Relaxed crystal structures

Cu4HfTe4 (I-42m), relaxed in r2SCAN+rVV10:
{"group": "I-42m", "cell": {"a": 5.973, "c": 12.214}, "sites": [["Cu", "4c", 0, 0.5, 0], ["Cu", "4e", 0, 0, 0.2327], ["Hf", "2a", 0, 0, 0], ["Te", "8i", 0.2357, 0.2357, 0.3721]]}

KCuTe2 (P4/nmm), relaxed in r2SCAN+rVV10:
{"group": "P4/nmm", "origin": 2, "cell": {"a": 4.324, "c": 12.247}, "sites": [["K", "2c", 0.25, 0.25, 0.2613], ["Cu", "2a", 0.75, 0.25, 0], ["Te", "2b", 0.75, 0.25, 0.5], ["Te", "2c", 0.25, 0.25, 0.876]]}

KCuTe2 (P42/ncm), relaxed in r2SCAN+rVV10:
{"group": "P4_2/ncm", "origin": 2, "cell": {"a": 5.884, "c": 14.655}, "sites": [["K", "4c", 0, 0, 0.5], ["Cu", "4b", 0.75, 0.25, 0.75], ["Te", "8i", 0.0766, 0.0766, 0.1584]]}

Cu4HfTe4 (P-43m), relaxed in r2SCAN+rVV10:
{"group": "P-43m", "cell": {"a": 6.029}, "sites": [["Hf", "1a", 0, 0, 0], ["Cu", "3d", 0.5, 0, 0], ["Cu", "1b", 0.5, 0.5, 0.5], ["Te", "4e", 0.2579, 0.2579, 0.2579]]}
